Relaxed structures from a DFT study of CO adsorbed on Al-terminated γ-TiAl(110)

They can include metastable forms and reference structures, such as a clean host or a free molecule. Learned potentials proposed many of the starting structures, and made any amorphous part.

A slab (Al48COTi36), relaxed in rev-vdW-DF2 with the first 48 atoms held:
86
Lattice="12.1905 0 0 -4.0635 11.2331 0 0 0 25" pbc="T T F"
Al 0 1.404 6
Al 4.064 1.404 6
Al 8.127 1.404 6
Al 0 4.212 6
Al 4.064 4.212 6
Al 8.127 4.212 6
Al 0 7.021 6
Al 4.064 7.021 6
Al 8.127 7.021 6
Al 0 9.829 6
Al 4.064 9.829 6
Al 8.127 9.829 6
Ti 2.032 0 7.404
Ti 6.095 0 7.404
Ti 10.159 0 7.404
Ti 2.032 2.808 7.404
Ti 6.095 2.808 7.404
Ti 10.159 2.808 7.404
Ti -2.032 5.617 7.404
Ti 2.032 5.617 7.404
Ti 6.095 5.617 7.404
Ti -2.032 8.425 7.404
Ti 2.032 8.425 7.404
Ti 6.095 8.425 7.404
Al 0 1.404 8.808
Al 4.064 1.404 8.808
Al 8.127 1.404 8.808
Al 0 4.212 8.808
Al 4.064 4.212 8.808
Al 8.127 4.212 8.808
Al 0 7.021 8.808
Al 4.064 7.021 8.808
Al 8.127 7.021 8.808
Al 0 9.829 8.808
Al 4.064 9.829 8.808
Al 8.127 9.829 8.808
Ti 2.032 0 10.212
Ti 6.095 0 10.212
Ti 10.159 0 10.212
Ti 2.032 2.808 10.212
Ti 6.095 2.808 10.212
Ti 10.159 2.808 10.212
Ti -2.032 5.617 10.212
Ti 2.032 5.617 10.212
Ti 6.095 5.617 10.212
Ti -2.032 8.425 10.212
Ti 2.032 8.425 10.212
Ti 6.095 8.425 10.212
Al -0.007 1.4 11.642
Al 4.062 1.412 11.647
Al 8.134 1.408 11.644
Al -0.001 4.203 11.629
Al 4.065 4.2 11.643
Al 8.132 4.219 11.623
Al 0.006 7.028 11.625
Al 4.061 7.015 11.633
Al 8.127 7.016 11.631
Al -0.005 9.827 11.626
Al 4.067 9.829 11.633
Al 8.126 9.832 11.634
Ti -1.99 5.629 13.022
Ti 2.008 5.603 13.035
Ti -2.039 8.434 13.038
Ti 2.029 8.428 13.038
Ti 6.102 8.418 13.035
Ti 2.023 0.002 13.071
Ti 6.108 0.009 13.083
Ti 2.014 2.798 13.058
Ti 6.12 2.832 13.129
Ti 10.135 2.813 13.065
Ti 6.094 5.603 13.052
Ti 6.082 11.218 13.067
Al 8.194 4.286 14.33
Al -0.035 9.808 14.345
Al -0.025 1.402 14.369
Al 3.986 1.394 14.431
Al -0.008 4.206 14.355
Al 4.024 4.222 14.36
Al 0.013 7.027 14.361
Al 4.054 7.015 14.356
Al 8.133 7.029 14.352
Al 4.085 9.8 14.355
Al 8.121 9.824 14.357
Al 8.335 1.372 14.544
C 6.13 1.204 14.638
O 6.807 1.954 15.51

A slab (Al48COTi36), relaxed in rev-vdW-DF2 with the first 48 atoms held:
86
Lattice="12.1905 0 0 -4.0635 11.2331 0 0 0 25" pbc="T T F"
Al 0 1.404 6
Al 4.064 1.404 6
Al 8.127 1.404 6
Al 0 4.212 6
Al 4.064 4.212 6
Al 8.127 4.212 6
Al 0 7.021 6
Al 4.064 7.021 6
Al 8.127 7.021 6
Al 0 9.829 6
Al 4.064 9.829 6
Al 8.127 9.829 6
Ti 2.032 0 7.404
Ti 6.095 0 7.404
Ti 10.159 0 7.404
Ti 2.032 2.808 7.404
Ti 6.095 2.808 7.404
Ti 10.159 2.808 7.404
Ti -2.032 5.617 7.404
Ti 2.032 5.617 7.404
Ti 6.095 5.617 7.404
Ti -2.032 8.425 7.404
Ti 2.032 8.425 7.404
Ti 6.095 8.425 7.404
Al 0 1.404 8.808
Al 4.064 1.404 8.808
Al 8.127 1.404 8.808
Al 0 4.212 8.808
Al 4.064 4.212 8.808
Al 8.127 4.212 8.808
Al 0 7.021 8.808
Al 4.064 7.021 8.808
Al 8.127 7.021 8.808
Al 0 9.829 8.808
Al 4.064 9.829 8.808
Al 8.127 9.829 8.808
Ti 2.032 0 10.212
Ti 6.095 0 10.212
Ti 10.159 0 10.212
Ti 2.032 2.808 10.212
Ti 6.095 2.808 10.212
Ti 10.159 2.808 10.212
Ti -2.032 5.617 10.212
Ti 2.032 5.617 10.212
Ti 6.095 5.617 10.212
Ti -2.032 8.425 10.212
Ti 2.032 8.425 10.212
Ti 6.095 8.425 10.212
Al 0 1.403 11.629
Al 4.054 1.402 11.633
Al 8.136 1.402 11.633
Al 0.001 4.215 11.629
Al 4.06 4.21 11.633
Al 8.129 4.209 11.635
Al 0.005 7.03 11.634
Al 4.06 7.023 11.637
Al 8.126 7.011 11.634
Al 0.006 9.837 11.64
Al 4.06 9.835 11.639
Al 8.126 9.819 11.628
Ti 2.013 2.81 13.044
Ti 10.177 2.812 13.048
Ti -2.015 5.614 13.04
Ti 2.021 5.62 13.038
Ti -2.038 8.424 13.045
Ti 2.037 8.449 13.046
Ti 6.097 8.417 13.046
Ti -2.062 11.22 13.046
Ti 6.124 11.219 13.045
Ti 6.094 2.799 13.067
Ti 6.09 5.593 13.051
Ti 6.098 0.074 13.189
Al 0 1.403 14.364
Al 3.937 1.392 14.367
Al 8.254 1.391 14.368
Al 0.004 4.216 14.363
Al 4.039 4.207 14.354
Al 8.147 4.208 14.354
Al 0.008 7.03 14.365
Al 4.055 7.017 14.365
Al 8.128 7.002 14.361
Al -0.039 9.82 14.355
Al 4.106 9.815 14.358
Al 8.125 9.815 14.363
C 6.096 1.008 14.98
O 6.098 1.409 16.138
